Relaxed surfaces of La3Cu3Sb4 (I-43d)

Miller indices refer to the conventional cell with roughly a = 9.9 Å. A slab's termination, or an adsorbate's site, needn't be the most stable one. Unless it was free, the lattice is the bulk crystal's, which may come from another functional.

A (211) slab (18 Cu, 18 La and 24 Sb atoms), relaxed in r2SCAN with the first 20 atoms held:
60
Lattice="8.5649 0 0 0 13.9864 0 0 0 26.8679" pbc="T T F"
Sb 8.12 1.09 11.858
Sb 3.837 5.903 11.858
La 4.996 2.622 11.982
La 0.714 4.371 11.982
Cu 2.141 1.748 12.487
Cu 6.424 5.245 12.487
La 2.141 8.741 12.487
La 6.424 12.238 12.487
Cu 7.851 9.616 12.992
Cu 3.569 11.364 12.992
Sb 3.837 0 13.746
Sb 8.12 6.993 13.746
Sb 5.265 9.4 13.876
Sb 0.982 11.58 13.876
Cu 6.424 0.874 14.001
Cu 2.141 6.119 14.001
Sb 2.763 3.497 14.506
Sb 7.045 3.497 14.506
La 0.714 0.874 15.01
La 4.996 6.119 15.01
Sb 5.188 8.195 7.716
Sb 0.905 12.785 7.716
La 2.079 9.772 8.127
La 6.361 11.207 8.127
Cu 7.695 8.508 8.535
Cu 3.413 12.471 8.535
La 8.1 1.637 8.658
La 3.818 5.356 8.658
Cu 5.058 2.543 9.093
Cu 0.776 4.451 9.093
Sb 5.338 0.01 9.399
Sb 1.056 6.984 9.399
Sb 2.473 2.477 9.618
Sb 6.755 4.516 9.618
Cu 3.578 7.94 9.966
Cu 7.86 13.04 9.966
Sb 4.161 10.519 10.492
Sb 8.443 10.461 10.492
La 6.381 7.881 11.033
La 2.098 13.098 11.033
Sb 2.405 8.037 15.849
Sb 6.687 12.942 15.849
La 7.858 9.654 16.033
La 3.575 11.326 16.033
La 4.858 1.869 16.5
La 0.575 5.124 16.5
Cu 5.068 8.746 16.499
Cu 0.786 12.233 16.499
Cu 1.933 2.55 17.575
Cu 6.215 4.443 17.575
Sb 6.676 6.995 17.864
Cu 0.567 8.012 17.886
Cu 4.85 12.968 17.886
Sb 2.394 13.985 17.864
Sb 7.886 2.392 17.952
Sb 3.604 4.601 17.952
Sb 1.355 10.474 18.564
Sb 5.637 10.506 18.564
La 3.614 7.962 18.848
La 7.896 13.018 18.848

A (110) slab (12 Cu, 12 La and 16 Sb atoms), relaxed in r2SCAN:
40
Lattice="8.5649 0 0 -2.855 8.075 0 0 0 29.6264" pbc="T T F"
Sb 5.253 3.484 7.936
Sb 0.958 1.374 8.758
Cu -0.832 3.272 8.759
Cu 3.583 1.625 8.927
La 2.22 4.336 8.9
La -2.137 6.094 9.551
Sb 1.084 7.35 10.037
La 6.257 1.622 10.548
Cu 3.533 6.567 10.688
Sb -0.097 4.088 11.286
Sb 4.236 4.099 11.418
La 2.205 1.574 12.047
Cu -0.702 6.6 12.162
Sb 5.319 7.552 12.355
Cu -0.674 2.077 13.049
La 2.093 6.061 13.115
Sb 5.266 1.457 13.724
La 6.432 4.605 13.93
Cu 3.56 3.592 13.976
Sb 0.973 3.328 14.806
Sb -0.454 7.365 14.82
La 7.859 0.567 15.697
Cu 2.133 7.629 15.65
Sb 3.839 5.494 15.902
La 3.521 2.023 16.512
Cu -2.101 6.115 16.577
Sb 6.746 3.514 17.272
Cu 0.725 2.562 17.465
La 0.777 5.611 17.579
Sb 5.664 0.061 18.209
Sb 1.331 0.051 18.341
Cu 4.961 2.529 18.938
La 4.83 5.66 19.078
Sb 2.512 3.312 19.589
La -0.71 2.057 20.076
La 3.647 0.298 20.726
Cu 2.156 5.663 20.7
Sb -0.469 5.411 20.869
Cu -2.26 7.309 20.867
Sb 3.826 7.521 21.691

A (211) slab (18 Cu, 18 La and 24 Sb atoms), relaxed in r2SCAN with the first 24 atoms held:
60
Lattice="8.5649 0 0 0 13.9864 0 0 0 27.2479" pbc="T T F"
Cu 3.569 7.867 11.353
Cu 7.851 13.112 11.353
Sb 4.19 10.49 11.858
Sb 8.473 10.49 11.858
La 6.424 7.867 12.362
La 2.141 13.112 12.362
Sb 8.12 1.09 13.247
Sb 3.837 5.903 13.247
La 4.996 2.622 13.372
La 0.714 4.371 13.372
Cu 2.141 1.748 13.876
Cu 6.424 5.245 13.876
La 2.141 8.741 13.876
La 6.424 12.238 13.876
Cu 7.851 9.616 14.381
Cu 3.569 11.364 14.381
Sb 3.837 0 15.135
Sb 8.12 6.993 15.135
Sb 5.265 9.4 15.266
Sb 0.982 11.58 15.266
Cu 6.424 0.874 15.39
Cu 2.141 6.119 15.39
Sb 2.763 3.497 15.895
Sb 7.045 3.497 15.895
Sb 5.635 3.251 7.877
Sb 1.353 3.742 7.877
La 3.293 1.201 8.388
La 7.576 5.792 8.388
Sb 5.277 8.143 9.113
Sb 0.995 12.837 9.113
La 2.119 9.773 9.461
La 6.402 11.206 9.461
La 7.981 1.775 9.765
La 3.699 5.218 9.765
Cu 7.845 8.627 9.845
Cu 3.563 12.353 9.845
Cu 5.035 2.601 10.378
Cu 0.753 4.393 10.378
Sb 5.319 0.007 10.934
Sb 1.036 6.986 10.934
Sb 2.423 2.45 11.264
Sb 6.706 4.544 11.264
La 0.708 1.031 16.512
La 4.991 5.963 16.512
La 7.865 9.609 17.334
La 3.582 11.371 17.334
Sb 2.46 8.124 17.411
Sb 6.743 12.855 17.411
Cu 5.038 8.526 17.834
Cu 0.756 12.454 17.834
La 4.868 1.859 17.87
La 0.586 5.134 17.87
Cu 0.572 7.746 19.107
Cu 4.854 13.234 19.107
Cu 1.834 2.361 19.23
Sb 7.784 2.569 19.227
Sb 3.501 4.425 19.227
Cu 6.116 4.632 19.23
Sb 6.648 7.196 19.369
Sb 2.365 13.784 19.369

A (100) slab (18 Cu, 18 La and 24 Sb atoms), relaxed in r2SCAN with the first 26 atoms held:
60
Lattice="9.8899 0 0 0 9.8899 0 0 0 30.4748" pbc="T T F"
Sb 0.771 0.771 12.3
Sb 9.119 4.174 12.3
Cu 4.945 2.472 12.765
La 0 7.417 12.765
Sb 3.243 6.647 13.23
Sb 6.647 8.188 13.23
La 3.709 0 14.001
Cu 8.654 0 14.001
Cu 1.236 4.945 14.001
La 6.181 4.945 14.001
Sb 6.647 1.702 14.772
Sb 3.243 3.243 14.772
La 0 2.472 15.237
Cu 4.945 7.417 15.237
Sb 9.119 5.716 15.703
Sb 0.771 9.119 15.703
Cu 2.472 1.236 16.474
Cu 7.417 3.709 16.474
La 2.472 6.181 16.474
La 7.417 8.654 16.474
Sb 5.716 5.716 17.244
Sb 4.174 9.119 17.244
La 4.945 2.472 17.71
Cu 0 7.417 17.71
Sb 8.188 1.702 18.175
Sb 1.702 3.243 18.175
La 4.945 2.472 8.211
Sb 8.145 1.762 8.272
Sb 1.745 3.182 8.272
La 8.97 4.986 9.071
La 0.92 9.849 9.071
Cu 6.36 0.054 9.242
Cu 3.53 4.891 9.242
Sb 1.834 6.78 9.654
Sb 8.056 8.055 9.654
Cu 0 2.472 10.282
La 4.945 7.417 10.527
Sb 4.149 0.686 10.685
Sb 5.741 4.259 10.685
Cu 7.482 6.169 11.495
Cu 2.408 8.666 11.495
La 7.427 1.245 11.566
La 2.462 3.7 11.566
Cu 6.213 0.028 18.955
Cu 3.677 4.916 18.955
La 8.654 4.952 18.955
La 1.236 9.883 18.955
Sb 1.732 6.6 19.767
Sb 8.158 8.235 19.767
La 4.945 7.417 19.947
Cu 0 2.472 20.118
Sb 4.211 0.513 20.771
Sb 5.679 4.432 20.771
Cu 7.636 6.13 21.259
Cu 2.254 8.705 21.259
La 7.606 1.28 21.438
La 2.284 3.665 21.438
Cu 4.945 2.472 22.006
Sb 0.812 0.825 22.115
Sb 9.078 4.12 22.115

A (310) slab (24 Cu, 24 La and 32 Sb atoms), relaxed in r2SCAN with the first 32 atoms held:
80
Lattice="9.8899 0 0 -4.9449 15.6373 0 0 0 27.8555" pbc="T T F"
La -2.472 8.21 12.12
La 0 12.119 12.12
Sb 0.771 2.152 12.217
Sb 4.174 7.331 12.318
Sb 1.702 15.15 12.318
La 1.236 5.473 12.511
Cu 6.181 5.473 12.511
Sb 4.174 3.615 12.704
Sb -3.243 11.434 12.704
Sb 0.771 8.794 12.806
La 7.417 2.737 12.902
La 4.945 14.464 12.902
Cu 4.945 1.173 13.684
Cu 2.472 12.901 13.684
Sb -1.702 14.662 13.781
Cu -1.236 10.164 14.075
La 3.709 10.164 14.075
Sb -1.702 5.666 14.369
Cu 0 3.518 14.466
Cu 2.472 7.428 14.466
La 2.472 1.955 15.248
La 4.945 5.864 15.248
Sb 0.771 11.535 15.344
Sb 9.119 1.076 15.445
Sb 6.647 8.895 15.445
Cu -3.709 14.855 15.639
La 1.236 14.855 15.639
Sb 1.702 5.179 15.832
Sb 4.174 12.997 15.832
Sb 5.716 2.539 15.933
La 0 8.21 16.03
La -2.472 12.119 16.03
La -1.483 7.071 8.046
Sb 3.253 2.581 8.15
Cu 3.577 7.008 8.204
Cu 4.801 0.458 8.414
Cu 7.541 4.222 8.461
Sb 5.559 8.477 8.804
La 0.152 2.667 8.976
Sb -0.769 13.57 9.025
Sb 1.515 5.765 9.051
La 2.451 14.42 9.278
Sb 6.77 1.907 9.381
Sb -0.678 9.798 9.406
La -3.476 11.681 9.383
Cu 1.05 11.717 9.533
Sb -4.235 14.987 9.643
La 4.984 4.9 9.733
La 2.416 8.892 10.032
Cu 2.469 3.529 10.551
Cu -0.036 7.415 10.571
Sb 8.193 5.308 10.768
La 3.664 0.786 10.926
Cu 8.696 0.782 10.967
Sb 3.288 11.83 11.071
Cu 4.998 9.741 11.275
Cu -2.461 13.692 11.28
Cu 4.965 10.559 16.783
Cu 7.412 6.651 16.888
Sb 3.25 8.545 17.002
Cu 3.752 3.937 17.197
La 8.624 3.926 17.212
Sb -1.698 14.966 17.397
Cu 7.481 1.162 17.551
Cu -0.063 12.99 17.695
La 2.436 11.55 18.232
La 4.856 15.112 18.446
Sb 5.655 5.364 18.495
Cu 0.96 8.733 18.594
Sb -0.725 10.668 18.684
Sb 1.793 2.939 18.823
La 6.483 8.784 18.776
La 2.48 6.031 18.884
Sb 1.626 14.65 18.917
Sb 5.604 11.831 19.015
La 5.176 2.004 19.138
Sb -0.76 6.795 19.092
Cu 2.507 0.667 19.297
Cu -0.194 4.33 19.761
Sb 8.29 2.105 19.94

A (321) slab (24 Cu, 24 La and 32 Sb atoms), relaxed in r2SCAN with the first 36 atoms held:
80
Lattice="8.5649 0 0 -2.855 21.3646 0 0 0 26.2127" pbc="T T F"
Cu 4.996 14.688 11.124
La 3.569 17.359 11.124
Sb 5.265 11.97 11.369
La 4.996 0.382 11.454
La 6.424 5.723 11.454
Sb -0.092 8.393 11.454
Sb 4.19 8.393 11.454
Cu -0.714 11.064 11.454
Cu 0.714 16.405 11.454
La 0.714 2.098 11.785
Cu -0.714 20.792 11.785
Sb 3.837 3.627 11.952
Sb 2.41 14.309 11.952
Cu 6.424 2.861 12.446
La 2.141 10.873 12.446
Sb -1.873 16.45 12.364
Sb 0.982 18.838 12.69
La 2.141 6.295 13.106
Cu 3.569 19.648 13.106
Sb -0.445 12.635 13.686
Cu -0.714 7.058 13.767
La 6.424 9.729 13.767
Sb -0.445 4.34 14.012
Sb 2.763 0.763 14.098
Sb 7.045 0.763 14.098
Cu 2.141 3.434 14.098
Cu 3.569 8.775 14.098
La 4.996 14.116 14.098
La -2.141 19.457 14.098
Cu 2.141 13.162 14.428
La 0.714 15.833 14.428
Sb 5.265 6.679 14.595
Sb 3.837 17.361 14.595
Sb 0.982 8.82 15.007
La 4.996 3.243 15.089
Cu -2.141 16.596 15.089
Sb 5.212 6.6 8.335
Cu 3.465 17.152 8.265
La 4.933 21.124 8.299
Sb 2.243 19.501 8.492
Cu 4.918 0.721 8.6
La 3.766 3.635 8.686
Sb 5.628 15.839 8.739
Sb 1.204 15.981 8.81
Cu 0.706 2.638 8.946
La 3.308 13.579 8.922
La 2.169 8.165 8.956
Sb 2.344 0.583 9.056
Cu -0.85 6.819 9.175
Sb 0.938 11.185 9.214
La 6.329 9.596 9.275
Sb 6.7 2.573 9.477
Sb 1.041 5.124 9.693
La -0.688 18.405 9.716
Cu 3.577 10.599 9.758
Cu 3.573 5.954 10.47
La -0.652 13.928 10.464
Sb 5.319 20.207 11.162
Sb 3.716 11.172 15.401
La 2.045 20.09 15.713
La 0.528 1.921 16.326
Cu 6.012 11.98 16.291
Sb 2.432 5.081 16.449
Cu 2.047 17.014 16.584
La -0.733 6.455 16.668
La 0.546 12.014 16.674
Sb -1.775 14.45 16.835
Sb -0.424 17.999 16.752
Sb 2.615 14.481 16.859
Cu 4.995 5.326 17.039
La 3.638 8.273 16.979
Cu -0.987 20.495 16.977
Sb 3.532 1.127 17.397
Cu 6.15 1.184 17.383
Cu 0.355 9.121 17.387
Sb 4.977 20.436 17.377
Sb 6.526 9.731 17.542
La 5.108 17.116 17.59
Cu 0.558 4.29 18.005
Sb 6.641 3.667 18.186

A (321) slab (24 Cu, 24 La and 32 Sb atoms), relaxed in r2SCAN with the first 36 atoms held:
80
Lattice="8.5649 0 0 -2.855 21.3646 0 0 0 26.2127" pbc="T T F"
Cu 4.996 14.688 11.124
La 3.569 17.359 11.124
Sb 5.265 11.97 11.369
La 4.996 0.382 11.454
La 6.424 5.723 11.454
Sb -0.092 8.393 11.454
Sb 4.19 8.393 11.454
Cu -0.714 11.064 11.454
Cu 0.714 16.405 11.454
La 0.714 2.098 11.785
Cu -0.714 20.792 11.785
Sb 3.837 3.627 11.952
Sb 2.41 14.309 11.952
Cu 6.424 2.861 12.446
La 2.141 10.873 12.446
Sb -1.873 16.45 12.364
Sb 0.982 18.838 12.69
La 2.141 6.295 13.106
Cu 3.569 19.648 13.106
Sb -0.445 12.635 13.686
Cu -0.714 7.058 13.767
La 6.424 9.729 13.767
Sb -0.445 4.34 14.012
Sb 2.763 0.763 14.098
Sb 7.045 0.763 14.098
Cu 2.141 3.434 14.098
Cu 3.569 8.775 14.098
La 4.996 14.116 14.098
La -2.141 19.457 14.098
Cu 2.141 13.162 14.428
La 0.714 15.833 14.428
Sb 5.265 6.679 14.595
Sb 3.837 17.361 14.595
Sb 0.982 8.82 15.007
La 4.996 3.243 15.089
Cu -2.141 16.596 15.089
Sb 5.212 6.6 8.333
Cu 3.46 17.152 8.263
La 4.932 21.123 8.294
Sb 2.245 19.505 8.502
Cu 4.919 0.722 8.601
La 3.768 3.634 8.688
Sb 5.625 15.842 8.741
Sb 1.2 15.982 8.81
Cu 0.707 2.634 8.946
La 3.308 13.587 8.922
La 2.161 8.157 8.96
Sb 2.344 0.579 9.061
Cu -0.847 6.824 9.176
Sb 0.943 11.184 9.208
La 6.331 9.591 9.275
Sb 6.701 2.572 9.473
Sb 1.038 5.118 9.693
La -0.689 18.404 9.718
Cu 3.572 10.6 9.773
Cu 3.573 5.952 10.469
La -0.65 13.926 10.471
Sb 5.317 20.21 11.162
Sb 3.719 11.175 15.4
La 2.045 20.067 15.709
La 0.519 1.917 16.324
Cu 6.028 11.986 16.263
Sb 2.428 5.077 16.444
Cu 2.012 17.016 16.589
La -0.738 6.467 16.674
La 0.552 12.061 16.692
Sb -1.707 14.454 16.797
Sb 2.692 14.486 16.831
Sb -0.453 17.993 16.755
Cu 4.993 5.331 17.031
La 3.632 8.278 16.98
Cu -0.989 20.497 16.962
Cu 6.159 1.176 17.345
Sb 3.538 1.119 17.373
Cu 0.345 9.146 17.378
Sb 4.977 20.414 17.36
Sb 6.516 9.738 17.537
La 5.052 17.015 17.58
Cu 0.551 4.288 17.995
Sb 6.636 3.66 18.174

A (411) slab (30 Cu, 30 La and 40 Sb atoms), relaxed in r2SCAN with the first 38 atoms held:
100
Lattice="13.9864 0 0 -6.9932 14.8348 0 0 0 27.8781" pbc="T T F"
Cu 0.874 5.769 11.899
La -4.371 13.187 11.899
Sb 6.993 4.067 12.115
Cu 11.364 0 12.482
La 6.119 7.417 12.482
Sb 11.58 2.729 12.63
Sb 3.497 5.308 12.554
Sb 8.083 10.147 12.63
Cu -1.748 11.95 12.774
La 5.245 11.95 12.774
Cu 6.119 1.648 13.065
La -2.622 9.066 13.065
Sb 6.993 14.782 13.281
La 0.874 3.297 13.648
Cu 2.622 10.714 13.648
Sb 3.497 1.188 13.72
Sb -1.09 6.026 13.795
Sb 2.406 13.443 13.795
La 1.748 7.829 13.939
Cu 8.741 7.829 13.939
La 9.616 4.945 14.23
Cu 7.867 12.362 14.23
Sb 0 10.661 14.446
Cu 4.371 6.593 14.813
La -0.874 14.011 14.813
Sb -3.497 11.902 14.885
Sb 8.083 1.905 14.961
Sb 4.587 9.323 14.961
Cu -1.748 3.709 15.105
La 5.245 3.709 15.105
La 11.364 0.824 15.396
Cu -0.874 8.242 15.396
Sb 6.993 6.54 15.612
Cu 2.622 2.472 15.979
La 7.867 9.89 15.979
Sb 2.406 5.202 16.126
Sb -3.497 7.781 16.051
Sb 5.903 12.619 16.126
Sb 1.143 11.556 7.878
Cu 4.497 1.669 8.087
Sb 4.524 4.307 8.065
Sb 7.076 1.396 8.381
La -1.548 13.504 8.432
La 4.163 10.768 8.584
Cu 5.375 13.425 8.625
La 7.701 4.528 8.853
Cu 1.349 13.983 8.925
Sb 2.403 0.217 8.966
Sb 10.503 2.969 9.087
Sb 5.89 7.679 9.084
Cu -4.336 12.424 9.184
La 8.708 9.292 9.537
Cu 1.547 9.558 9.462
La 2.76 6.514 9.58
Sb 7.149 12.059 9.604
La 13.095 1.076 10.097
Sb -2.43 10.89 10.2
Sb 1.124 3.618 10.318
Sb 3.516 13.629 10.259
Cu 5.298 5.342 10.429
Cu -2.511 8.257 10.35
La -1.7 5.166 10.586
La 4.362 2.442 10.744
Cu 6.088 9.828 10.74
Sb 0.001 8.01 10.753
Cu 9.559 4.094 11.313
La 0.899 11.686 11.289
La 8.685 1.211 11.419
Sb 9.464 6.761 11.373
Sb 3.483 9.421 11.418
Cu 1.743 1.233 11.525
Sb -1.125 14.253 11.543
La -5.172 14.383 16.223
Cu 1.758 14.413 16.3
Cu 7.856 4.136 16.583
La 2.632 11.567 16.59
Sb 0.122 2.404 16.982
La -0.87 5.658 17.082
Sb 4.551 1.138 17.331
Sb 10.425 3.718 17.3
La -1.827 10.549 17.259
Cu 5.25 10.282 17.401
Sb 0.836 8.528 17.467
Cu 12.985 0.104 17.593
Cu -2.557 13.4 17.627
La 4.228 7.534 17.727
Sb 0.025 13.181 18.061
La 7.829 1.565 18.257
La 8.75 6.352 18.306
Cu 9.409 9.435 18.25
Cu 1.669 6.246 18.429
Sb 3.518 14.442 18.431
Sb -4.53 11.987 18.623
La 2.943 3.404 18.752
Sb 6.052 4.422 18.765
Cu 1.084 10.827 18.759
Sb 7.008 9.175 19.238
La 5.961 12.349 19.336
Sb 3.577 10.235 19.498
Cu 6.269 6.78 19.68

A (111) slab (24 Cu, 24 La and 32 Sb atoms), relaxed in r2SCAN with the first 33 atoms held:
80
Lattice="13.9864 0 0 6.9932 12.1126 0 0 0 26.2538" pbc="T T F"
Sb 12.896 3.408 10.944
Sb 18.573 9.464 10.944
Sb 10.49 11.353 10.944
Sb 13.986 8.075 11.296
La 11.364 0.505 12.102
La 1.748 2.019 12.102
Cu 8.741 2.019 12.102
Cu 4.371 3.533 12.102
Cu 7.867 6.561 12.102
La 7.867 9.589 12.102
Sb 16.393 5.427 12.371
Sb 10.49 7.315 12.371
Sb 15.077 11.483 12.371
Sb 6.993 4.038 12.724
Cu 13.112 2.523 13.53
La 13.112 5.552 13.53
La 16.609 8.58 13.53
La 12.238 10.094 13.53
Cu 19.231 10.094 13.53
Cu 9.616 11.608 13.53
Sb 4.587 1.389 13.799
Sb 10.49 3.278 13.799
Sb 5.903 7.446 13.799
Sb 0 0 14.151
La 7.867 1.514 14.957
La 4.371 4.542 14.957
La 8.741 6.056 14.957
Cu 15.735 6.056 14.957
Cu 11.364 7.57 14.957
Cu 14.861 10.599 14.957
Sb 15.077 3.408 15.226
Sb 9.4 9.464 15.226
Sb 17.483 11.353 15.226
Cu 7.209 1.443 8.036
Cu 4.639 5.148 8.036
Cu 9.132 5.521 8.036
Sb 11.743 5.64 8.003
Sb 17.217 7.35 8.003
Sb 12.999 11.235 8.003
La 3.132 0.481 8.057
La 12.003 2.472 8.057
La 5.844 9.159 8.057
Sb 6.993 4.038 8.217
Sb 0 0 8.937
Cu 14.824 2.442 9.314
La 14.939 5.518 9.28
La 11.295 8.528 9.28
Cu 8.689 10.166 9.314
La 15.725 10.179 9.28
Cu 18.446 11.618 9.314
Sb 9.476 1.319 9.417
Sb 3.397 3.247 9.417
Sb 8.107 7.547 9.417
Cu 12.258 6.042 10.649
Cu 16.611 7.595 10.649
Cu 13.09 10.588 10.649
La 6.08 1.536 10.676
La 9.616 4.497 10.676
La 5.284 6.079 10.676
Sb 13.986 8.075 15.694
La 2.689 0.557 16.31
La 12.16 2.05 16.31
La 6.131 9.505 16.31
Sb 11.591 5.422 16.745
Sb 17.482 7.327 16.745
Sb 12.886 11.476 16.745
Cu 5.351 2.026 16.879
Cu 9.556 3.621 16.879
Sb 6.993 4.038 16.919
Cu 6.072 6.465 16.879
Cu 14.965 2.276 17.729
La 15.032 5.412 17.689
La 11.157 8.501 17.689
Cu 8.474 10.127 17.729
La 15.77 10.312 17.689
Cu 18.519 11.823 17.729
Sb 9.446 1.286 18.069
Sb 3.384 3.289 18.069
Sb 8.149 7.538 18.069
Sb 0 0 18.469
